Relaxed structures from a DFT study of a free-standing (001) film of 6 cation layers cut from brookite (Pbca) TiO2; indexed on a 9.2 × 5.4 × 5.1 Å cell, with 1 × (O replaced by 2 F) on each face per 50 Å² cell

They can include metastable forms, forms that only their symmetry keeps from distorting, and reference structures, such as a clean host or a free molecule. Many lattices were held, and may come from another functional. Learned potentials proposed many of the starting structures, and made any amorphous part.

A film (4 F, 46 O and 24 Ti atoms), relaxed in r2SCAN+rVV10:
74
Lattice="5.4414 0 0 0 9.1668 0 0 0 29.5" pbc="T T F"
O 3.474 2.205 7
F 0.752 2.559 7.011
F 2.338 7.065 7.343
O 0.733 0.008 7.801
Ti 2.363 3.358 7.835
Ti 4.825 1.298 7.888
O 3.564 4.737 7.917
O 3.511 0.131 8.649
O 0.825 4.514 8.7
Ti 1.895 8.157 8.681
Ti 4.711 5.595 9.02
O 4.913 2.093 9.497
O 2.225 2.524 9.471
O 0.522 7.122 9.676
O 3.314 6.681 9.867
Ti 0.666 3.469 10.321
Ti 3.273 1.075 10.374
O 1.849 9.101 10.513
O 4.595 4.623 10.562
O 4.599 0.058 11.257
O 1.895 4.522 11.286
Ti 0.524 7.95 11.405
Ti 3.223 5.872 11.488
O 3.337 2.102 12.014
O 0.631 2.472 12.004
O 4.84 6.691 12.345
O 2.076 7.078 12.358
Ti 4.963 1.223 12.895
Ti 2.241 3.39 12.919
O 3.55 4.67 13.143
O 0.818 9.083 13.092
O 3.542 0.091 13.821
O 0.818 4.502 13.815
Ti 4.905 5.746 14.036
Ti 2.163 8.033 14.057
O 4.865 2.113 14.563
O 2.142 2.485 14.587
O 3.297 6.704 14.914
O 0.574 7.076 14.937
Ti 3.275 1.156 15.443
Ti 0.534 3.442 15.464
O 4.621 4.687 15.686
O 1.896 9.098 15.679
O 4.62 0.106 16.408
O 1.889 4.519 16.357
Ti 3.198 5.799 16.582
Ti 0.476 7.966 16.605
O 3.362 2.111 17.142
O 0.598 2.498 17.155
O 4.807 6.717 17.496
O 2.102 7.087 17.486
Ti 2.215 3.317 18.012
Ti 4.914 1.239 18.095
O 3.543 4.667 18.215
O 0.839 9.132 18.243
O 0.843 4.566 18.938
O 3.59 0.088 18.988
Ti 2.166 8.114 19.126
Ti 4.773 5.72 19.18
O 2.125 2.508 19.634
O 4.916 2.067 19.824
O 3.214 6.665 20.029
O 0.526 7.096 20.003
Ti 0.728 3.594 20.48
Ti 3.543 1.033 20.819
O 4.613 4.675 20.8
O 1.928 9.059 20.851
O 1.874 4.452 21.583
Ti 0.614 7.892 21.612
O 4.705 0.014 21.699
Ti 3.076 5.831 21.665
F 3.104 2.126 22.157
F 4.687 6.63 22.489
O 1.965 6.984 22.5

A film (4 F, 46 O and 24 Ti atoms), relaxed in r2SCAN+rVV10:
74
Lattice="5.4414 0 0 0 9.1668 0 0 0 29.6" pbc="T T F"
F 0.771 2.402 7.011
O 3.533 2.037 7.072
F 5.082 6.716 7.395
Ti 2.354 3.162 7.837
O 3.428 4.638 7.891
O 0.895 9.08 7.93
Ti 4.883 1.122 7.977
O 0.748 4.42 8.666
Ti 4.668 5.616 8.741
O 3.605 0.013 8.761
Ti 1.947 8.169 9.053
O 4.926 2.046 9.543
O 2.233 2.484 9.52
O 3.246 6.652 9.739
O 0.592 7.096 9.901
Ti 0.579 3.55 10.319
Ti 3.356 1.163 10.472
O 4.588 4.671 10.57
O 1.864 9.154 10.596
O 1.886 4.536 11.283
O 4.615 0.073 11.354
Ti 3.245 5.823 11.422
Ti 0.506 7.903 11.56
O 3.351 2.125 12.073
O 0.629 2.488 12.052
O 4.802 6.688 12.404
O 2.122 7.076 12.39
Ti 2.196 3.416 12.946
Ti 5.006 1.237 12.97
O 3.53 4.679 13.147
O 0.845 9.089 13.186
O 3.547 0.093 13.872
O 0.818 4.507 13.865
Ti 4.868 5.732 14.091
Ti 2.2 8.015 14.096
O 4.872 2.116 14.639
O 2.14 2.491 14.611
O 3.303 6.676 14.988
O 0.571 7.051 14.959
Ti 3.243 1.152 15.502
Ti 0.575 3.435 15.508
O 4.625 4.66 15.734
O 1.896 9.074 15.727
O 4.598 0.078 16.413
O 1.913 4.488 16.452
Ti 0.437 7.93 16.629
Ti 3.247 5.752 16.653
O 3.321 2.091 17.209
O 0.641 2.479 17.194
O 4.814 6.68 17.546
O 2.091 7.042 17.526
Ti 4.936 1.264 18.039
Ti 2.198 3.344 18.177
O 0.828 9.094 18.245
O 3.557 4.631 18.316
O 3.578 0.013 19.002
O 0.854 4.496 19.028
Ti 2.087 8.004 19.128
Ti 4.864 5.618 19.28
O 4.851 2.071 19.698
O 2.197 2.515 19.86
O 3.21 6.683 20.079
O 0.517 7.121 20.056
Ti 3.495 0.998 20.546
O 1.838 9.154 20.837
Ti 0.775 3.552 20.858
O 4.695 4.748 20.933
Ti 0.559 8.046 21.622
O 4.548 0.087 21.669
O 2.015 4.53 21.708
Ti 3.089 6.006 21.762
F 0.362 2.451 22.203
O 1.91 7.13 22.527
F 4.671 6.765 22.589

A film (4 F, 46 O and 24 Ti atoms), relaxed in r2SCAN+rVV10:
74
Lattice="5.4414 0 0 0 9.1668 0 0 0 29.5" pbc="T T F"
F 3.479 2.033 7.021
O 0.76 2.386 7.01
F 5.054 6.698 7.352
Ti 5.09 1.232 7.846
O 3.46 4.584 7.811
Ti 2.11 3.294 7.896
O 0.852 9.02 7.925
O 3.553 0.078 8.71
O 0.796 4.461 8.657
Ti 4.622 5.603 8.69
Ti 2 8.163 9.028
O 4.952 2.069 9.48
O 2.201 2.502 9.509
O 3.247 6.634 9.685
O 0.599 7.075 9.875
Ti 3.389 1.129 10.33
Ti 0.561 3.52 10.384
O 4.576 4.657 10.523
O 1.88 9.136 10.57
O 4.621 0.069 11.293
O 1.885 4.534 11.268
Ti 3.251 5.804 11.417
Ti 0.508 7.883 11.494
O 3.354 2.114 12.017
O 0.625 2.486 12.021
O 4.803 6.682 12.368
O 2.125 7.07 12.353
Ti 4.97 1.199 12.911
Ti 2.244 3.367 12.922
O 3.542 4.676 13.105
O 0.838 9.089 13.149
O 3.554 0.085 13.832
O 0.819 4.495 13.824
Ti 2.185 8.011 14.044
Ti 4.897 5.722 14.066
O 4.864 2.109 14.581
O 2.151 2.478 14.585
O 3.301 6.69 14.932
O 0.585 7.061 14.938
Ti 3.284 1.137 15.466
Ti 0.526 3.419 15.463
O 4.618 4.67 15.685
O 1.915 9.081 15.699
O 4.637 0.096 16.402
O 1.898 4.493 16.384
Ti 3.191 5.831 16.615
Ti 0.506 7.968 16.604
O 3.356 2.107 17.16
O 0.609 2.49 17.16
O 4.813 6.701 17.495
O 2.097 7.07 17.499
Ti 2.227 3.351 17.972
Ti 4.942 1.22 18.116
O 3.547 4.657 18.22
O 0.844 9.11 18.255
O 3.584 0.087 18.971
O 0.859 4.552 18.963
Ti 4.801 5.736 19.172
Ti 2.162 8.114 19.219
O 2.177 2.482 19.688
O 4.93 2.065 19.798
O 3.216 6.661 20.016
O 0.508 7.071 20.031
Ti 0.684 3.627 20.535
Ti 3.278 1.239 20.641
O 4.588 4.642 20.781
O 1.94 9.113 20.833
F 4.719 0.078 21.615
O 1.855 4.428 21.619
Ti 3.091 5.874 21.694
Ti 0.412 7.683 21.75
F 3.249 2.095 22.198
O 4.622 6.632 22.481
O 1.928 7.017 22.49
